Relaxed point defects in Ti4BN2 (Cmcm)

Each is one defect in a periodic cell, named by the atoms that it adds and removes. Nearby atoms may have rearranged, and its site needn't be the most stable one. Unless it was free, the lattice is the bulk crystal's, which may come from another functional.

Ca in place of one B atom (B13CaN28Ti56), relaxed in r2SCAN:
98
Lattice="0 -9.8793 0 0 0 10.212 -10.6642 4.9397 0" pbc="T T T"
Ti -7.622 -4.938 0.004
Ti -3.037 0.002 0.004
N -6.098 -6.281 0.641
N -3.093 -6.232 0.623
N -10.662 -1.354 0.649
N -1.534 -1.375 0.601
N -7.566 -1.293 0.623
N -4.561 -1.342 0.641
N -9.125 3.564 0.601
Ti -1.659 -7.504 1.081
Ti -9 -2.565 1.081
Ti -4.581 -7.609 1.181
Ti -6.079 -2.669 1.181
Ti -3.076 -2.692 1.167
Ti -7.583 2.248 1.167
Ti -10.662 2.268 1.156
Ti -6.129 -5.515 2.554
Ti -3.085 -5.465 2.554
B -7.723 -3.879 2.554
B -4.609 -3.882 2.554
B -1.535 -3.855 2.554
Ca -10.661 -3.761 2.555
Ti -1.628 -0.784 2.554
Ti -10.662 -0.577 2.554
Ti -4.53 -0.575 2.554
Ti -7.574 -0.525 2.554
B -9.124 1.085 2.553
B -6.05 1.058 2.554
B -2.936 1.061 2.554
Ti -9.031 4.155 2.554
Ti -4.581 -7.609 3.926
Ti -6.078 -2.669 3.926
Ti -3.076 -2.692 3.941
Ti -7.583 2.248 3.941
Ti -1.66 -7.504 4.027
Ti -8.999 -2.564 4.027
Ti -10.662 2.268 3.952
N -6.098 -6.281 4.467
N -3.093 -6.232 4.485
N -10.662 -1.354 4.459
N -1.534 -1.375 4.506
N -7.566 -1.292 4.485
N -4.561 -1.341 4.466
N -9.125 3.564 4.506
Ti -7.622 -4.937 5.103
Ti -4.599 -4.936 5.116
Ti -1.522 -4.925 5.118
Ti -9.137 0.014 5.119
Ti -6.061 0.004 5.116
Ti -3.037 0.002 5.104
Ti -10.662 4.885 5.213
N -1.531 -8.538 5.786
N -9.129 -3.598 5.786
N -6.092 -3.59 5.759
N -3.056 -3.601 5.77
N -10.662 1.329 5.767
N -7.603 1.339 5.77
N -4.567 1.35 5.759
Ti -3.069 -7.202 6.312
Ti -10.662 -2.271 6.293
Ti -7.59 -2.263 6.312
Ti -4.569 -2.267 6.299
Ti -1.531 -2.301 6.31
Ti -9.129 2.638 6.31
Ti -6.091 2.673 6.299
B -7.609 -5.994 7.66
B -4.581 -5.977 7.66
B -1.529 -5.99 7.66
Ti -9.111 -4.362 7.66
Ti -6.1 -4.366 7.66
Ti -3.056 -4.377 7.66
B -9.13 -1.05 7.66
B -3.051 -1.054 7.66
B -6.078 -1.037 7.66
Ti -10.662 0.546 7.66
Ti -7.604 0.563 7.66
Ti -4.559 0.574 7.66
Ti -1.548 0.578 7.66
B -10.662 3.906 7.659
Ti -3.069 -7.203 9.008
Ti -10.662 -2.271 9.027
Ti -7.59 -2.263 9.008
Ti -4.569 -2.267 9.021
Ti -1.531 -2.301 9.01
Ti -9.129 2.639 9.01
Ti -6.091 2.673 9.021
N -1.53 -8.538 9.534
N -9.129 -3.598 9.534
N -3.056 -3.601 9.549
N -7.603 1.338 9.549
N -6.092 -3.59 9.561
N -10.662 1.329 9.552
N -4.567 1.35 9.561
Ti -10.662 4.885 10.108
Ti -4.598 -4.936 10.204
Ti -1.523 -4.926 10.201
Ti -9.137 0.014 10.201
Ti -6.061 0.003 10.203

Ca in place of one N atom (B14CaN27Ti56), relaxed in r2SCAN:
98
Lattice="0 -9.8793 0 0 0 10.212 -10.6642 4.9397 0" pbc="T T T"
N -6.073 -6.293 0.636
N -3.029 -6.276 0.634
N -4.591 -1.353 0.636
N -1.534 -1.359 0.624
N -7.635 -1.337 0.634
N -9.13 3.58 0.624
Ca 0 -5.572 1.093
Ti -1.623 -7.767 1.195
Ti -4.554 -7.618 1.169
Ti -9.042 -2.828 1.195
Ti -6.11 -2.679 1.169
Ti -3.076 -2.661 1.162
Ti 0 -2.644 1.179
Ti -7.588 2.278 1.162
B 0 -8.849 2.545
Ti -6.081 -5.532 2.543
Ti -2.987 -5.487 2.538
B -4.574 -3.907 2.539
Ti -4.583 -0.593 2.543
Ti -7.677 -0.548 2.538
B -6.09 1.032 2.539
Ti -9.145 -5.554 2.55
B -7.605 -3.938 2.555
B -1.564 -3.777 2.558
Ti -1.519 -0.614 2.55
B -3.059 1.001 2.555
B -9.1 1.163 2.558
Ti 0 -5.232 3.19
Ti -4.543 -7.616 3.899
Ti -1.498 -7.639 3.926
Ti -9.166 -2.699 3.926
Ti -6.121 -2.676 3.899
Ti -3.066 -2.656 3.914
Ti -7.599 2.284 3.914
Ti 0 -2.643 3.979
N -6.078 -6.294 4.443
N -4.586 -1.354 4.443
N -3.036 -6.285 4.455
N -7.629 -1.345 4.455
N -1.539 -1.344 4.476
N -9.125 3.596 4.476
N 0 -6.354 4.691
Ti -7.614 -4.944 5.076
Ti -4.578 -4.943 5.073
Ti -6.086 -0.003 5.073
Ti -3.05 -0.005 5.076
Ti 0 -0.018 5.097
Ti -1.569 -4.963 5.274
Ti -9.095 -0.024 5.274
N -6.096 -3.606 5.724
N -3.07 -3.575 5.72
N -4.568 1.334 5.724
N -7.594 1.364 5.72
N -1.53 -8.563 5.758
N -9.135 -3.623 5.758
N 0 -3.574 5.812
Ti -3.048 -7.234 6.279
Ti -7.616 -2.294 6.279
Ti -4.595 -2.269 6.266
Ti -1.532 -2.265 6.297
Ti -9.133 2.674 6.297
Ti -6.069 2.671 6.266
Ti 0 -7.274 6.389
B -7.599 -6.011 7.649
B -4.572 -5.998 7.615
B -1.556 -5.972 7.638
Ti -6.094 -4.376 7.635
Ti -3.105 -4.344 7.604
B -6.093 -1.059 7.615
B -3.065 -1.071 7.649
B -9.108 -1.032 7.638
Ti -7.559 0.595 7.604
Ti -4.57 0.563 7.635
Ti -9.12 -4.415 7.654
Ti 0 -4.382 7.678
B 0 -1.064 7.695
Ti -1.544 0.525 7.654
Ti 0 -7.31 9.001
Ti -3.039 -7.236 9.008
Ti -7.625 -2.297 9.008
Ti -4.61 -2.258 9.003
Ti -1.532 -2.254 9.014
Ti -9.132 2.685 9.014
Ti -6.054 2.682 9.003
N -6.099 -3.609 9.548
N -3.133 -3.55 9.517
N -4.565 1.331 9.548
N -7.531 1.39 9.517
N -1.545 -8.582 9.551
N 0 -3.677 9.616
N -9.119 -3.642 9.551
Ti -1.778 -4.911 9.856
Ti -8.886 0.029 9.856
Ti -7.595 -4.966 10.201
Ti -4.599 -4.943 10.206
Ti -6.065 -0.003 10.206
Ti -3.07 -0.027 10.201
Ti 0 -0.028 10.198
